Relaxed point defects in TeZn27Li4O32 (P-4)

Each is one defect in a periodic cell, named by the atoms that it adds and removes. Nearby atoms may have rearranged, and its site needn't be the most stable one. Unless it was free, the lattice is the bulk crystal's, which may come from another functional.

One O vacancy (Li8O63Te2Zn54), loosely relaxed in r2SCAN:
127
Lattice="0 9.1308 -9.0751 9.1308 0 -9.0751 -9.1308 0 -9.0751" pbc="T T T"
O 1.138 8.018 -23.874
Zn -2.266 6.88 -22.689
Zn 2.228 6.852 -22.707
Zn 0.006 9.126 -22.702
Zn -0.013 4.555 -22.621
O 1.13 5.729 -21.569
O 3.424 7.975 -21.571
O -1.107 7.986 -21.546
Zn -2.383 8.99 -20.575
Zn -2.215 4.56 -20.452
Zn 2.201 4.569 -20.482
Li -0.077 6.751 -20.54
O 1.12 3.388 -19.281
O -1.121 5.727 -19.295
O 3.405 5.674 -19.307
O -3.447 8 -19.277
O 5.677 7.981 -19.292
O 1.105 8.08 -19.201
Zn -2.389 6.714 -18.285
Zn -0.004 4.572 -18.215
Te 0.001 9.126 -18.154
Zn -2.377 2.313 -18.073
Zn -6.794 6.79 -18.078
Zn -4.573 9.122 -18.076
Zn 4.572 9.119 -18.094
Te 0.104 0.121 -17.982
Zn 2.419 6.745 -18.039
O -1.043 8.019 -17.109
O 8.097 8.016 -17.143
O -1.139 3.434 -17.029
O 3.486 3.445 -16.996
O -3.455 5.72 -17.021
O 1.143 5.681 -17.025
O 5.729 5.753 -17.014
O -5.757 8.008 -17.015
O 3.403 7.998 -17.011
Zn -2.347 4.589 -15.872
Zn 2.331 4.577 -15.853
Zn 6.828 4.586 -15.861
Zn -4.586 6.9 -15.865
Zn 4.577 6.924 -15.852
Li -2.37 0.034 -15.808
Zn -9.052 6.768 -15.793
Li 2.381 9.054 -15.77
Zn 0.128 6.739 -15.728
Zn -0.248 2.559 -15.576
Li -6.591 8.929 -15.608
O -1.139 1.112 -14.798
O -3.436 3.406 -14.76
O -5.723 5.708 -14.763
O -1.151 5.675 -14.764
O -3.419 7.971 -14.759
O 1.151 8.009 -14.772
O 3.434 1.151 -14.71
O 5.719 3.423 -14.737
O 1.168 3.472 -14.724
O 3.444 5.727 -14.737
O 7.988 5.698 -14.749
O 5.728 7.993 -14.73
Zn -4.514 9.129 -13.651
Zn 4.537 9.118 -13.691
Zn -2.281 2.248 -13.623
Zn 2.284 2.258 -13.594
Zn -4.589 4.554 -13.629
Zn 4.579 4.572 -13.601
Zn -2.279 6.877 -13.617
Zn 2.253 6.876 -13.608
Zn -0.013 9.119 -13.622
Zn -0.008 4.618 -13.484
O -3.438 1.128 -12.484
O 1.112 1.149 -12.478
O -5.732 3.414 -12.477
O -1.156 3.389 -12.516
O 3.431 3.431 -12.462
O 7.992 3.395 -12.473
O -3.437 5.688 -12.498
O 5.72 5.713 -12.461
O 1.15 5.758 -12.457
O -1.122 7.96 -12.489
O 3.418 8.001 -12.452
O 5.733 1.126 -12.441
Zn 2.385 0.125 -11.512
Li 0.065 2.377 -11.474
Zn -4.555 2.288 -11.399
Zn 4.596 2.298 -11.364
Zn -2.229 4.563 -11.401
Zn 2.218 4.568 -11.373
Zn -4.574 6.824 -11.38
Li -0.067 6.806 -11.4
Zn 4.538 6.826 -11.367
Zn -2.295 9.011 -11.421
O -5.707 1.124 -10.202
O 3.438 1.126 -10.213
O -3.429 3.423 -10.237
O 1.121 3.393 -10.235
O 5.73 3.432 -10.209
O -1.145 5.696 -10.244
O 3.402 5.702 -10.211
O -1.108 1.039 -10.124
O 8.041 0.987 -10.073
O 1.043 8.116 -10.083
Zn -6.581 2.572 -9.321
Zn 2.384 2.412 -9.212
Zn -0.01 4.56 -9.167
Zn -2.299 6.79 -9.188
Zn -4.502 4.621 -9.087
Zn 4.551 4.554 -9.09
Zn -2.419 2.38 -8.962
O 1.042 1.1 -8.031
O -1.145 3.438 -7.957
O 1.122 5.676 -7.963
O -3.413 1.124 -7.936
O 5.718 1.117 -7.935
O 3.432 3.405 -7.935
Zn -4.537 2.218 -6.753
Zn 4.558 2.198 -6.788
Zn 2.286 4.548 -6.804
Li -2.389 0.063 -6.695
Zn -0.14 2.384 -6.657
O -1.161 1.109 -5.7
O 3.394 1.143 -5.668
O 1.137 3.431 -5.68
Zn 2.242 2.227 -4.539
Zn -2.24 2.257 -4.525
O 1.093 1.143 -3.394
Zn 2.289 0.079 -2.371
Li 0.036 2.325 -2.353

One O vacancy (Li8O63Te2Zn54, charge -2), loosely relaxed in r2SCAN:
127
Lattice="0 9.1308 -9.0751 9.1308 0 -9.0751 -9.1308 0 -9.0751" pbc="T T T"
O 1.166 7.956 -23.861
Zn -0.002 9.091 -22.751
Zn -2.277 6.91 -22.687
Zn -0.011 4.555 -22.602
O -1.088 7.975 -21.571
O 3.419 7.953 -21.586
O 1.157 5.679 -21.541
Zn -2.235 4.604 -20.453
Li -0.023 6.78 -20.509
Zn -2.222 9.007 -20.439
O 1.15 7.996 -19.41
O 1.139 3.349 -19.27
O 3.418 5.643 -19.324
O -1.14 5.725 -19.296
O -3.437 7.998 -19.281
O 5.664 7.984 -19.342
Zn -0.003 4.551 -18.25
Zn -2.355 6.752 -18.207
Zn 2.339 6.793 -18.174
Zn -6.855 6.876 -18.065
Zn -4.579 9.11 -18.108
Te -0.123 0.267 -17.877
Te 0.217 8.898 -17.867
O 1.105 5.721 -17.062
O 8.017 7.878 -17.111
O 3.375 8.006 -17.077
O -1.091 3.381 -17.045
O 3.46 3.514 -17.003
O -3.437 5.64 -17.009
O 5.68 5.734 -17.026
O -1.329 7.934 -16.984
O -5.684 7.967 -16.996
O 1.482 1.236 -16.776
Zn -2.286 4.479 -15.904
Zn 6.854 4.632 -15.894
Zn 2.289 4.669 -15.891
Zn -4.565 6.813 -15.886
Zn 4.543 6.966 -15.899
Li -6.855 8.904 -15.917
Li -2.378 0.035 -15.801
Zn 0.06 2.333 -15.796
Zn -9.086 6.765 -15.817
Zn -0.021 6.793 -15.817
Li 2.37 9.125 -15.799
O -1.092 1.116 -14.826
O -1.169 5.635 -14.767
O -3.429 7.936 -14.773
O 1.093 8.023 -14.827
O -3.402 3.354 -14.749
O 5.686 3.465 -14.725
O 1.154 3.55 -14.73
O -5.696 5.66 -14.746
O 7.978 5.695 -14.727
O 3.409 5.79 -14.748
O 5.694 7.996 -14.733
Zn -4.556 0.011 -13.62
Zn -2.201 2.206 -13.639
Zn -4.559 4.489 -13.632
Zn 4.55 4.666 -13.624
Zn -6.906 6.781 -13.633
Zn -2.258 6.807 -13.631
Zn 2.205 6.95 -13.636
Zn -0.057 4.63 -13.486
Zn -4.309 8.86 -13.423
Zn 1.977 2.592 -13.311
O 1.148 1.119 -12.538
O 5.656 1.172 -12.516
O -1.099 3.334 -12.471
O -5.685 3.371 -12.464
O 7.952 3.414 -12.476
O 3.425 3.5 -12.474
O -3.417 5.646 -12.491
O 1.118 5.805 -12.477
O 5.688 5.751 -12.464
O -1.166 7.98 -12.538
O -3.339 1.096 -12.426
O 3.359 8.046 -12.431
Zn 2.308 0.041 -11.445
Zn -6.892 0.132 -11.373
Zn -4.521 2.244 -11.361
Zn 4.554 2.324 -11.356
Zn -6.92 4.479 -11.376
Zn -2.206 4.503 -11.384
Zn -4.574 6.764 -11.371
Li -0.101 6.854 -11.402
Zn 4.532 6.898 -11.365
Zn -2.296 9.06 -11.443
Li 0.027 2.236 -11.332
Zn 2.195 4.688 -11.331
O 3.421 1.147 -10.254
O 7.939 1.076 -10.279
O 1.136 3.431 -10.288
O -1.148 5.7 -10.261
O -5.684 1.14 -10.196
O -3.348 3.348 -10.191
O 5.69 3.463 -10.241
O 3.376 5.783 -10.195
O -0.929 0.855 -9.941
O 0.971 8.275 -9.934
Zn 2.327 2.397 -9.177
Zn -4.501 4.575 -9.15
Zn -0.012 4.555 -9.175
Zn -2.338 6.768 -9.2
Zn 4.553 0.006 -9.058
Zn -6.778 2.342 -9.083
Zn 6.77 2.34 -9.066
Zn 4.527 4.588 -9.103
Zn -2.216 2.208 -9.039
O 5.733 1.119 -7.989
O 1.119 1.362 -7.984
O -1.163 3.456 -7.956
O 1.129 5.668 -7.968
O -3.428 1.125 -7.937
O 3.455 3.417 -7.948
Zn -4.303 2.52 -7.051
Zn 4.576 2.191 -6.815
Zn 2.291 4.529 -6.81
Li -2.371 0.01 -6.744
Zn -0.063 2.367 -6.713
O -1.185 1.144 -5.731
O 3.442 1.142 -5.649
O 1.145 3.452 -5.645
Zn -0.03 0.017 -4.587
Zn -2.225 2.284 -4.557
Zn 2.263 2.225 -4.542
O 1.08 1.146 -3.421
Li 0.007 2.322 -2.353

One O vacancy (Li8O63Te2Zn54, charge +1, atomic moments summing to 0.9 μB), loosely relaxed in r2SCAN:
127
Lattice="0 9.1308 -9.0751 9.1308 0 -9.0751 -9.1308 0 -9.0751" pbc="T T T"
O 1.182 8.046 -23.826
Zn 2.236 6.844 -22.703
Zn -2.266 6.882 -22.695
Zn -0.03 9.109 -22.701
Zn 0.014 4.578 -22.609
O 1.15 5.74 -21.553
O -1.108 7.967 -21.533
O 3.43 7.974 -21.533
Zn -2.393 8.982 -20.586
Zn -2.215 4.57 -20.457
Zn 2.204 4.553 -20.461
Li -0.073 6.741 -20.528
O 1.122 3.422 -19.297
O -1.126 5.728 -19.3
O 3.398 5.681 -19.287
O -3.437 7.988 -19.276
O 5.687 8.01 -19.273
O 1.117 8.083 -19.195
Zn -2.385 6.702 -18.278
Zn -0.013 4.56 -18.226
Zn -4.562 4.564 -18.125
Zn -4.566 9.121 -18.112
Te 0.011 9.114 -18.136
Zn -2.411 2.388 -18.045
Zn 2.414 6.743 -18.014
Zn -6.708 6.776 -18.032
O 0.923 0.973 -17.259
O -1.043 8.022 -17.098
O 3.387 3.336 -17.022
O -1.144 3.462 -17.02
O -3.436 5.726 -16.994
O 1.132 5.68 -17.023
O 5.668 5.678 -17.016
O -5.696 8.032 -16.972
O 3.4 8.007 -17.004
O 8.062 7.99 -17.041
Li -7.044 8.922 -16.078
Zn -0.149 2.27 -15.858
Zn 2.283 4.534 -15.878
Zn -2.312 4.566 -15.86
Zn 6.872 4.623 -15.865
Zn 4.563 6.91 -15.855
Li -2.356 0.055 -15.793
Zn -6.825 4.555 -15.835
Zn -9.022 6.809 -15.765
Zn -4.578 6.887 -15.849
Zn 0.137 6.749 -15.733
Li 2.389 9.065 -15.748
O 1.121 3.357 -14.815
O -1.146 5.698 -14.76
O 3.412 5.686 -14.782
O -3.371 7.962 -14.764
O 1.141 8.023 -14.761
O 5.73 7.973 -14.755
O -1.152 1.107 -14.749
O -3.422 3.426 -14.732
O 5.703 3.426 -14.739
O -5.693 5.715 -14.73
O 8.012 5.712 -14.75
Zn -2.249 2.264 -13.622
Zn -4.561 4.559 -13.595
Zn -0.049 4.562 -13.567
Zn 4.558 4.603 -13.614
Zn -2.208 6.857 -13.579
Zn 2.257 6.865 -13.636
Zn -4.306 8.849 -13.424
Zn 1.958 2.531 -13.324
O -3.426 1.139 -12.477
O 5.659 1.161 -12.495
O -5.711 3.431 -12.465
O -1.134 3.39 -12.475
O 3.408 3.43 -12.486
O 7.979 3.42 -12.506
O -3.408 5.718 -12.468
O 1.15 5.684 -12.538
O 5.715 5.703 -12.485
O 3.455 7.968 -12.508
O 1.102 1.118 -12.437
O -1.13 8.012 -12.435
Zn -6.752 0.068 -11.481
Zn 2.39 0.116 -11.456
Li -0.021 6.751 -11.457
Zn -4.559 2.292 -11.382
Li -0.004 2.348 -11.376
Li -9.09 2.391 -11.441
Zn -2.201 4.577 -11.372
Zn 4.555 6.825 -11.377
Zn -2.326 9.101 -11.403
Zn 4.57 2.326 -11.339
Zn 2.21 4.628 -11.325
Zn -4.556 6.791 -11.309
O -5.67 1.125 -10.213
O 3.439 1.146 -10.195
O 7.902 1.259 -10.198
O -3.407 3.425 -10.224
O 1.126 3.408 -10.225
O 5.697 3.465 -10.228
O -1.124 5.731 -10.211
O 3.438 5.693 -10.205
O 1.294 7.968 -10.173
O -1.084 1.028 -10.117
Te -0.137 9 -9.318
Zn -6.848 2.306 -9.231
Zn 2.384 2.432 -9.176
Zn -4.585 4.547 -9.111
Zn 0.019 4.595 -9.128
Zn -2.359 6.746 -9.148
Zn 4.575 0.014 -8.978
Zn -2.33 2.365 -9.033
O -3.372 1.119 -7.957
O 1.046 1.107 -8.024
O 5.718 1.149 -7.917
O -1.129 3.436 -7.945
O 3.438 3.419 -7.911
O 1.159 5.698 -7.926
Zn -4.306 2.471 -7.033
Zn 4.569 2.221 -6.75
Li -2.354 0.059 -6.702
Zn -0.114 2.383 -6.639
O -1.155 1.109 -5.69
O 3.398 1.153 -5.65
O 1.151 3.431 -5.657
Zn 4.576 0 -4.632
Zn 0.011 0.013 -4.52
Zn 2.263 2.238 -4.503
Zn -2.222 2.267 -4.537
O 1.114 1.143 -3.352

One O vacancy (Li8O63Te2Zn54, charge +2), loosely relaxed in r2SCAN:
127
Lattice="0 9.1308 -9.0751 9.1308 0 -9.0751 -9.1308 0 -9.0751" pbc="T T T"
O 1.173 8.038 -23.834
Zn 2.237 6.834 -22.701
Zn -2.267 6.887 -22.678
Zn -0.034 9.111 -22.701
Zn 0.006 4.56 -22.597
O 1.144 5.736 -21.557
O -1.103 7.975 -21.531
O 3.424 7.979 -21.547
Zn -2.384 8.992 -20.583
Zn 2.198 4.549 -20.469
Zn -2.206 4.577 -20.453
Li -0.069 6.748 -20.527
O 1.116 3.406 -19.295
O -1.122 5.734 -19.298
O 3.391 5.674 -19.291
O -3.434 7.998 -19.277
O 5.677 7.992 -19.278
O 1.117 8.086 -19.197
Zn -2.381 6.712 -18.281
Zn -0.007 4.571 -18.232
Zn -4.561 4.562 -18.146
Zn -4.564 9.125 -18.121
Te 0.012 9.118 -18.138
Zn -2.423 2.39 -18.024
Zn 2.409 6.745 -18.019
Zn -6.711 6.762 -18.025
O 1.042 1.07 -17.108
O -1.044 8.023 -17.101
O 8.085 8.015 -17.109
O 3.416 3.37 -16.992
O -1.138 3.45 -17.034
O -3.441 5.725 -17.01
O 1.135 5.674 -17.024
O 5.674 5.686 -17.002
O -5.717 8.036 -16.994
O 3.399 8 -17.004
Li -6.93 8.945 -15.958
Zn -6.824 4.543 -15.855
Zn -2.324 4.569 -15.873
Zn 2.3 4.569 -15.862
Zn 6.868 4.615 -15.857
Zn -4.582 6.884 -15.868
Li -2.389 0.07 -15.763
Zn -0.169 2.375 -15.756
Zn 4.562 6.919 -15.846
Li 2.387 9.062 -15.757
Zn 0.136 6.749 -15.743
Zn -8.997 6.754 -15.725
O -1.152 1.11 -14.762
O -3.426 3.418 -14.75
O 1.142 3.411 -14.776
O -5.705 5.717 -14.751
O -1.148 5.69 -14.776
O 3.423 5.704 -14.756
O -3.392 7.971 -14.781
O 1.145 8.017 -14.771
O 5.71 3.427 -14.712
O 8.002 5.706 -14.736
O 5.732 7.975 -14.742
Zn 4.567 9.127 -13.702
Zn -2.265 2.26 -13.622
Zn -4.574 4.552 -13.62
Zn 4.565 4.612 -13.599
Zn -2.23 6.846 -13.615
Zn 2.251 6.873 -13.628
Zn -0.052 4.595 -13.541
Zn -4.303 8.859 -13.424
Zn 1.976 2.544 -13.304
O -3.433 1.137 -12.477
O 1.107 1.121 -12.455
O 5.688 1.144 -12.466
O -5.719 3.428 -12.476
O -1.138 3.389 -12.488
O 3.426 3.436 -12.468
O 7.982 3.401 -12.48
O -3.423 5.716 -12.487
O 1.148 5.709 -12.511
O 5.72 5.707 -12.468
O -1.127 7.99 -12.473
O 3.436 7.979 -12.483
Zn -6.748 0.127 -11.52
Zn 2.382 0.116 -11.459
Li -9.06 2.387 -11.457
Li -0.069 6.747 -11.472
Zn -4.558 2.299 -11.393
Li -0.005 2.346 -11.39
Zn -2.218 4.568 -11.393
Zn 4.561 6.837 -11.374
Zn -2.335 9.012 -11.432
Zn 4.578 2.313 -11.335
Zn 2.209 4.626 -11.324
Zn -4.582 6.779 -11.33
O -5.688 1.129 -10.212
O 3.44 1.137 -10.2
O -3.416 3.429 -10.227
O 1.125 3.4 -10.235
O 5.721 3.446 -10.226
O -1.131 5.725 -10.226
O 3.426 5.71 -10.208
O -1.089 1.032 -10.12
O 8.019 1.05 -10.124
O 1.106 8.076 -10.128
Zn -6.765 2.396 -9.238
Zn 2.381 2.421 -9.186
Zn -2.396 6.7 -9.193
Zn -4.573 4.565 -9.108
Zn 0.006 4.575 -9.146
Te -0.015 9.118 -9.091
Zn 4.562 0.002 -8.985
Zn -2.338 2.364 -9.039
O -3.386 1.123 -7.96
O 1.045 1.11 -8.027
O 5.729 1.128 -7.931
O -1.141 3.438 -7.949
O 3.444 3.414 -7.928
O 1.143 5.701 -7.947
Zn -4.287 2.475 -7.01
Zn 4.565 2.211 -6.765
Li -2.36 0.06 -6.715
Zn -0.122 2.381 -6.65
O -1.165 1.11 -5.701
O 3.402 1.147 -5.659
O 1.14 3.439 -5.671
Zn 0.007 0.007 -4.551
Zn 2.263 2.247 -4.535
Zn -2.213 2.258 -4.527
O 1.101 1.152 -3.385
